Relaxed point defects in MgIn2P4S12 (P2)

Each is one defect in a periodic cell, named by the atoms that it adds and removes. Nearby atoms may have rearranged, and its site needn't be the most stable one. Unless it was free, the lattice is the bulk crystal's, which may come from another functional.

Mg in place of one In atom (In11Mg7P24S72, charge -1), relaxed in r2SCAN+rVV10:
114
Lattice="2.1567 0 13.1341 8.0347 -10.5349 -6.5679 8.0347 10.5349 -6.5679" pbc="T T T"
P 16.048 0.005 -12.018
S 14.125 0.028 -11.454
S 13.113 1.629 -8.257
S 10.099 -6.96 -8.248
S 10.119 -3.541 -8.167
S 13.109 -1.724 -8.172
S 16.044 0.033 -8.235
S 10.095 6.979 -8.174
P 11.028 -5.286 -7.67
P 14.109 -0.021 -7.67
P 11.04 5.229 -7.669
In 8.063 -7.183 -6.569
Mg 8.086 -3.505 -6.569
Mg 14.059 -3.505 -6.568
Mg 11.073 -1.623 -6.569
In 8.037 3.294 -6.569
In 14.108 3.295 -6.566
Mg 8.034 6.989 -6.568
P 11.117 -5.285 -5.468
P 8.038 -0.022 -5.467
P 11.105 5.229 -5.466
P 14.046 0.002 -5.444
S 12.026 -3.54 -4.97
S 9.037 -1.726 -4.966
S 15.083 -1.725 -4.953
S 9.043 -8.914 -4.872
S 9.129 -5.292 -4.948
S 6.103 0.032 -4.901
S 12.145 -0.03 -4.907
S 9.032 1.628 -4.877
S 15.113 1.62 -4.883
S 5.975 3.588 -4.879
S 12.048 3.581 -4.875
S 9.125 5.251 -4.947
S 8.997 8.801 -4.945
S 8.134 -6.946 -1.691
S 8.018 0.027 -1.682
S 14.1 0.03 -1.672
S 5.066 1.621 -1.693
S 11.147 1.632 -1.687
S 8.13 3.583 -1.676
S 14.208 3.595 -1.687
S 4.984 -5.284 -1.621
S 11.06 -5.278 -1.624
S 8.134 -3.551 -1.608
S 14.21 -3.551 -1.607
S 5.112 -1.733 -1.624
S 11.189 -1.726 -1.624
S 4.982 5.243 -1.621
S 11.053 5.262 -1.62
S 8.122 6.982 -1.607
P 9.08 -5.297 -1.105
P 6.096 0.005 -1.117
P 12.174 0.01 -1.117
P 9.07 5.243 -1.102
Mg 6.076 -3.546 -0.001
Mg 12.151 -3.536 -0.002
In 3.038 -1.591 0.001
In 9.113 -1.583 -0.005
In 15.19 -1.583 0.002
In 12.15 3.339 -0.001
In 6.048 3.351 0.001
Mg 12.151 7.009 -0.001
In 9.09 8.969 -0.003
P 9.144 -5.296 1.098
P 6.057 0.007 1.11
P 12.128 0.009 1.113
P 9.142 5.246 1.1
S 7.167 -5.283 1.619
S 13.241 -5.278 1.62
S 4.016 -3.556 1.607
S 10.092 -3.55 1.604
S 7.038 -1.73 1.621
S 13.113 -1.726 1.619
S 7.166 5.264 1.622
S 13.249 5.261 1.617
S 10.094 6.989 1.601
S 10.094 -6.946 1.68
S 4.133 0.025 1.676
S 10.202 0.029 1.669
S 7.081 1.63 1.681
S 13.153 1.632 1.686
S 4.011 3.576 1.678
S 10.093 3.593 1.683
S 9.186 -8.904 4.887
S 9.101 -5.271 4.943
S 3.144 -1.725 4.941
S 9.219 -1.724 4.948
S 6.053 0.032 4.88
S 12.157 -0.03 4.904
S 3.105 1.627 4.879
S 9.19 1.62 4.883
S 6.172 3.589 4.883
S 12.252 3.582 4.872
S 9.1 5.251 4.947
S 9.229 8.806 4.944
S 6.173 -3.546 4.965
P 10.257 0.002 5.442
P 7.125 -5.289 5.465
P 4.134 0.005 5.453
P 7.122 5.239 5.466
In 7.179 -1.567 6.567
In 4.116 3.33 6.567
P 7.197 -5.293 7.667
P 4.099 0.005 7.679
P 7.186 5.237 7.669
S 8.136 -6.954 8.24
S 8.146 -3.554 8.173
S 5.089 -1.725 8.191
S 8.133 6.983 8.174
S 2.18 0.032 8.253
S 5.127 1.627 8.255
S 4.1 0.024 11.459
P 2.176 0.008 12.025

One Mg vacancy (In12Mg5P24S72, charge -2), relaxed in r2SCAN+rVV10:
113
Lattice="2.1567 0 13.1341 8.0347 -10.5349 -6.5679 8.0347 10.5349 -6.5679" pbc="T T T"
P 16.055 0.072 -12.024
S 14.127 0.062 -11.453
S 10.126 -3.569 -8.254
S 13.104 1.637 -8.269
S 10.103 -6.932 -8.241
S 13.107 -1.712 -8.196
S 16.041 0.039 -8.245
S 10.098 7.014 -8.178
P 11.038 -5.258 -7.68
P 14.108 -0.005 -7.686
P 11.039 5.263 -7.675
In 8.034 -6.986 -6.569
Mg 14.079 -3.514 -6.58
In 10.898 -1.701 -6.577
In 8.035 3.332 -6.569
In 14.104 3.323 -6.575
Mg 8.034 7.039 -6.569
P 11.084 -5.295 -5.465
P 14.036 -0.003 -5.463
P 11.101 5.266 -5.471
P 8.025 0.021 -5.448
S 12.055 -3.548 -4.97
S 15.067 -1.718 -4.955
S 9.124 5.297 -4.954
S 8.995 8.852 -4.955
S 9.023 -8.843 -4.888
S 9.165 -5.257 -4.894
S 8.956 -1.674 -4.885
S 12.121 -0.018 -4.92
S 6.083 0.057 -4.92
S 15.073 1.619 -4.879
S 9.023 1.687 -4.878
S 5.974 3.619 -4.874
S 12.046 3.613 -4.889
S 8.133 -6.939 -1.687
S 8.021 0.033 -1.682
S 14.087 0.045 -1.684
S 5.073 1.627 -1.699
S 11.126 1.633 -1.677
S 8.138 3.599 -1.675
S 14.174 3.593 -1.676
S 4.985 -5.261 -1.619
S 11.063 -5.274 -1.614
S 8.136 -3.544 -1.608
S 14.208 -3.524 -1.601
S 5.111 -1.72 -1.622
S 11.184 -1.72 -1.624
S 5.015 5.247 -1.602
S 11.05 5.282 -1.629
S 8.127 7.001 -1.606
P 9.081 -5.29 -1.104
P 6.098 0.014 -1.116
P 12.164 0.02 -1.114
P 9.078 5.258 -1.103
Mg 6.075 -3.525 -0.003
Mg 12.15 -3.525 -0.001
In 9.113 -1.575 -0.002
In 3.029 -1.545 -0.006
In 15.196 -1.545 0.004
In 6.05 3.359 0.001
In 12.176 3.36 -0.003
In 9.112 8.972 -0.001
P 9.144 -5.291 1.1
P 6.061 0.019 1.112
P 12.127 0.014 1.113
P 9.146 5.258 1.099
S 7.162 -5.275 1.611
S 13.24 -5.261 1.616
S 4.018 -3.525 1.598
S 10.09 -3.544 1.605
S 7.041 -1.721 1.62
S 13.114 -1.72 1.618
S 13.211 5.247 1.598
S 7.174 5.282 1.626
S 10.099 7 1.602
S 10.091 -6.941 1.682
S 4.139 0.044 1.682
S 10.204 0.033 1.679
S 7.099 1.632 1.676
S 13.152 1.627 1.698
S 4.049 3.59 1.67
S 10.086 3.598 1.67
S 9.203 -8.842 4.887
S 9.059 -5.256 4.889
S 9.266 -1.672 4.877
S 6.103 -0.017 4.917
S 12.142 0.056 4.917
S 3.151 1.621 4.878
S 9.202 1.688 4.875
S 6.178 3.615 4.884
S 12.25 3.621 4.868
S 6.172 -3.546 4.966
S 3.156 -1.716 4.952
S 9.101 5.298 4.951
S 9.229 8.853 4.952
P 10.2 0.021 5.443
P 7.141 -5.293 5.46
P 4.188 -0.002 5.46
P 7.124 5.267 5.467
Mg 4.146 -3.513 6.575
In 7.328 -1.7 6.573
In 4.122 3.324 6.573
P 7.187 -5.258 7.675
P 4.118 -0.005 7.683
P 7.186 5.263 7.67
S 8.122 -6.933 8.236
S 8.101 -3.57 8.25
S 5.118 -1.713 8.192
S 2.185 0.039 8.242
S 8.129 7.013 8.175
S 5.121 1.636 8.267
S 4.098 0.062 11.451
P 2.171 0.072 12.022
